Relaxed structures from a DFT study of F at the asymmetric 52.2° grain boundary (3 -4 0)/(2 -11 10) (Σ75) in bcc Mo

They can include metastable forms and reference structures, such as a clean host or a free molecule. Learned potentials proposed many of the starting structures, and made any amorphous part.

A form of the boundary (F4Mo294), relaxed in r2SCAN:
298
Lattice="9.4523 0 0.0107 -3.1508 15.7539 -0.0108 3.5348 0.1664 31.559" pbc="T T T"
Mo 1.575 7.875 0.002
Mo 0.025 5.676 0.303
Mo 3.174 5.68 0.303
Mo 6.327 5.68 0.307
Mo 1.608 3.47 0.614
Mo 4.762 3.476 0.612
Mo 7.912 3.468 0.611
Mo 0.011 1.257 0.926
Mo 3.161 1.252 0.929
Mo 6.317 1.256 0.931
Mo -1.599 14.806 1.267
Mo 1.555 14.804 1.266
Mo 4.706 14.81 1.274
Mo -0.043 12.61 1.59
Mo 3.111 12.616 1.586
Mo 6.259 12.613 1.59
Mo -1.611 10.395 1.903
Mo 1.534 10.388 1.899
Mo 4.689 10.401 1.909
Mo -0.001 8.175 2.211
Mo 3.157 8.183 2.23
Mo 6.295 8.181 2.224
Mo 1.618 5.991 2.544
Mo 4.766 5.992 2.54
Mo 7.922 5.99 2.521
Mo 0.057 3.805 2.806
Mo 3.202 3.802 2.8
Mo 6.359 3.809 2.796
Mo 1.596 1.552 3.105
Mo 4.761 1.56 3.078
Mo 7.911 1.563 3.11
Mo -0.055 15.103 3.489
Mo 3.103 15.109 3.505
Mo 6.241 15.106 3.509
Mo 1.492 12.945 3.788
Mo -1.659 12.952 3.8
Mo 4.641 12.984 3.81
Mo -0.074 10.744 4.078
Mo 3.063 10.748 4.053
Mo 6.224 10.74 4.068
Mo 1.606 8.474 4.431
Mo 7.875 8.473 4.408
Mo 4.735 8.485 4.472
Mo 0.093 6.25 4.803
Mo 3.231 6.259 4.803
Mo 6.379 6.264 4.793
Mo 1.7 4.084 5.026
Mo 4.85 4.066 4.994
Mo 8.006 4.114 5.005
Mo 3.263 1.877 5.155
Mo 6.408 1.889 5.171
Mo 9.546 1.884 5.199
Mo 1.396 15.412 5.725
Mo -1.797 15.366 5.818
Mo 4.52 15.402 5.981
Mo -0.195 13.319 6.135
Mo 2.904 13.292 6.101
Mo 6.055 13.258 6.108
Mo 1.404 11.06 6.196
Mo 4.51 11.096 6.16
Mo 7.709 11.126 6.222
Mo -0.063 8.758 6.452
Mo 6.334 8.841 6.517
Mo 3.138 8.91 6.529
Mo 4.958 6.29 7.044
Mo 1.701 6.53 7.137
Mo 1.888 1.843 7.218
Mo 3.412 4.149 7.236
Mo 6.587 4.283 7.217
Mo 8.061 6.537 7.161
Mo 5.092 1.885 7.261
Mo 8.223 2.108 7.314
Mo 0.308 4.369 7.301
F 3.567 7.477 8.102
F 5.461 8.685 8.445
Mo 1.337 9.345 8.469
Mo 8.235 10.049 8.476
Mo 5.577 10.876 8.454
Mo 2.97 11.524 8.484
Mo 0.338 12.259 8.506
Mo 7.201 13.044 8.525
Mo 4.516 13.768 8.56
Mo 1.876 14.558 8.571
Mo -0.746 15.277 8.732
Mo 9.207 0.178 8.887
Mo 6.531 0.886 9.184
Mo 3.768 1.78 9.372
Mo 1.134 2.582 9.449
Mo 5.315 3.998 9.522
Mo 7.972 3.26 9.555
Mo 2.689 4.774 9.682
Mo 0.078 5.484 9.717
Mo 6.974 6.157 9.764
Mo 4.383 6.896 10.123
Mo 1.753 7.611 10.248
Mo 8.615 8.298 10.275
Mo 6.069 9.079 10.451
Mo 3.413 9.872 10.537
Mo 0.805 10.616 10.662
Mo 7.638 11.325 10.684
Mo 5.02 12.074 10.733
Mo 2.375 12.82 10.793
Mo -0.245 13.556 10.858
Mo 6.57 14.266 10.949
Mo 3.925 14.967 11.076
Mo 1.27 15.704 11.216
Mo 1.763 0.684 11.327
Mo 8.59 1.406 11.444
Mo 5.94 2.153 11.577
Mo 3.309 2.908 11.695
Mo 0.673 3.64 11.798
Mo 7.489 4.375 11.866
Mo 4.883 5.113 11.973
Mo 2.253 5.828 12.118
Mo 9.09 6.561 12.213
Mo 6.495 7.303 12.338
Mo 3.888 8.043 12.447
Mo 1.266 8.79 12.578
Mo 8.112 9.527 12.675
Mo 5.51 10.273 12.77
Mo 2.896 11.017 12.855
Mo 0.256 11.765 12.953
Mo 7.085 12.498 13.035
Mo 4.453 13.22 13.125
Mo 1.821 13.952 13.225
Mo -0.82 14.684 13.325
Mo 5.99 15.406 13.435
Mo 6.511 0.384 13.548
Mo 3.866 1.115 13.662
Mo 1.229 1.843 13.768
Mo 8.052 2.579 13.88
Mo 5.428 3.314 13.987
Mo 2.799 4.05 14.092
Mo 9.617 4.784 14.202
Mo 6.999 5.518 14.297
Mo 4.388 6.258 14.41
Mo 1.773 6.997 14.528
Mo 8.607 7.739 14.631
Mo 5.991 8.481 14.738
Mo 3.377 9.226 14.847
Mo 0.763 9.969 14.951
Mo 7.591 10.706 15.055
Mo 4.965 11.449 15.154
Mo 2.344 12.18 15.255
Mo -0.284 12.911 15.357
Mo 6.541 13.643 15.457
Mo 3.905 14.372 15.566
Mo 1.27 15.102 15.67
Mo -1.365 15.83 15.767
Mo 8.566 0.818 15.889
Mo 5.932 1.548 15.993
Mo 3.296 2.277 16.102
Mo 10.12 3.01 16.202
Mo 7.492 3.741 16.304
Mo 4.872 4.472 16.405
Mo 2.246 5.214 16.504
Mo 9.073 5.951 16.608
Mo 6.46 6.695 16.712
Mo 3.846 7.439 16.821
Mo 1.229 8.181 16.928
Mo 8.063 8.923 17.031
Mo 5.448 9.663 17.149
Mo 2.837 10.402 17.262
Mo 0.22 11.136 17.357
Mo 7.037 11.87 17.467
Mo 4.408 12.606 17.572
Mo 1.784 13.342 17.679
Mo 8.607 14.077 17.791
Mo 5.97 14.806 17.897
Mo 3.325 15.536 18.011
Mo 3.846 0.514 18.124
Mo 10.656 1.236 18.234
Mo 8.016 1.968 18.334
Mo 5.384 2.7 18.434
Mo 2.751 3.423 18.524
Mo 9.58 4.155 18.606
Mo 6.94 4.904 18.704
Mo 4.327 5.647 18.789
Mo 1.724 6.393 18.884
Mo 8.57 7.131 18.981
Mo 5.948 7.878 19.112
Mo 3.341 8.617 19.221
Mo 0.747 9.359 19.346
Mo 7.583 10.092 19.441
Mo 4.953 10.808 19.586
Mo 2.347 11.545 19.693
Mo 9.163 12.28 19.761
Mo 6.528 13.013 19.864
Mo 3.897 13.767 19.982
Mo 1.247 14.514 20.115
Mo 8.073 15.236 20.232
Mo 8.566 0.216 20.343
Mo 5.911 0.954 20.483
Mo 3.266 1.655 20.61
Mo 10.082 2.364 20.701
Mo 7.461 3.1 20.766
Mo 4.817 3.846 20.826
Mo 2.198 4.596 20.875
Mo 9.031 5.304 20.897
Mo 6.424 6.049 21.022
Mo 3.767 6.841 21.108
Mo 1.221 7.622 21.284
Mo 8.084 8.309 21.311
Mo 5.454 9.024 21.436
Mo 2.863 9.764 21.795
Mo 9.759 10.436 21.842
Mo 7.148 11.146 21.877
Mo 4.521 11.922 22.037
Mo 1.864 12.661 22.004
Mo 8.702 13.338 22.11
Mo 6.068 14.14 22.187
Mo 3.306 15.035 22.375
Mo 0.629 15.742 22.672
Mo 10.583 0.643 22.827
Mo 7.96 1.362 22.988
Mo 5.32 2.153 22.999
Mo 2.635 2.877 23.034
Mo 9.498 3.661 23.053
Mo 6.866 4.396 23.075
Mo 4.259 5.044 23.105
Mo 1.601 5.871 23.083
Mo 8.5 6.575 23.09
F 4.376 7.236 23.114
F 6.27 8.444 23.457
Mo 1.614 13.813 24.245
Mo 3.249 11.638 24.342
Mo 9.528 11.551 24.258
Mo 6.424 11.771 24.323
Mo 4.744 14.035 24.298
Mo 7.948 14.077 24.341
Mo 1.775 9.384 24.398
Mo 8.135 9.39 24.422
Mo 4.878 9.631 24.515
Mo 6.699 7.01 25.03
Mo 3.503 7.079 25.042
Mo 9.899 7.162 25.107
Mo 2.127 4.795 25.337
Mo 10.032 2.601 25.424
Mo 5.327 4.824 25.399
Mo 8.433 4.86 25.363
Mo 6.932 2.628 25.458
Mo 3.781 2.662 25.451
Mo 5.316 0.519 25.578
Mo 11.634 0.554 25.741
Mo 8.441 0.508 25.834
Mo 0.29 14.036 26.36
Mo 3.428 14.031 26.388
Mo 6.574 14.044 26.404
Mo 8.136 11.836 26.533
Mo 1.83 11.807 26.554
Mo 4.987 11.855 26.565
Mo 3.457 9.656 26.766
Mo 6.605 9.661 26.756
Mo 9.744 9.67 26.756
Mo 5.101 7.436 27.087
Mo 8.231 7.446 27.128
Mo 1.961 7.448 27.151
Mo 3.612 5.181 27.491
Mo 6.774 5.173 27.506
Mo 9.91 5.176 27.481
Mo 5.196 2.936 27.749
Mo 8.344 2.975 27.771
Mo 11.495 2.968 27.759
Mo 3.595 0.815 28.05
Mo 6.733 0.812 28.054
Mo 9.891 0.818 28.07
Mo 1.925 14.358 28.449
Mo 5.076 14.361 28.481
Mo 8.241 14.368 28.454
Mo 3.477 12.111 28.763
Mo 6.634 12.119 28.759
Mo 9.779 12.115 28.753
Mo 1.914 9.931 29.038
Mo 5.071 9.929 29.019
Mo 8.218 9.929 29.015
Mo 3.541 7.739 29.335
Mo 6.679 7.737 29.329
Mo 9.837 7.746 29.348
Mo 5.147 5.519 29.65
Mo 8.302 5.532 29.66
Mo 11.448 5.525 29.656
Mo 3.577 3.307 29.969
Mo 6.726 3.304 29.973
Mo 9.88 3.31 29.969
Mo 5.13 1.11 30.285
Mo 8.281 1.117 30.293
Mo 11.435 1.114 30.292
Mo 3.519 14.664 30.628
Mo 6.676 14.668 30.63
Mo 9.825 14.664 30.633
Mo 5.075 12.444 30.947
Mo 1.924 12.452 30.948
Mo 8.229 12.451 30.945
Mo 3.509 10.241 31.252
Mo 6.662 10.24 31.256
Mo 9.811 10.244 31.256
Mo 1.959 8.043 31.548
Mo 8.261 8.045 31.557
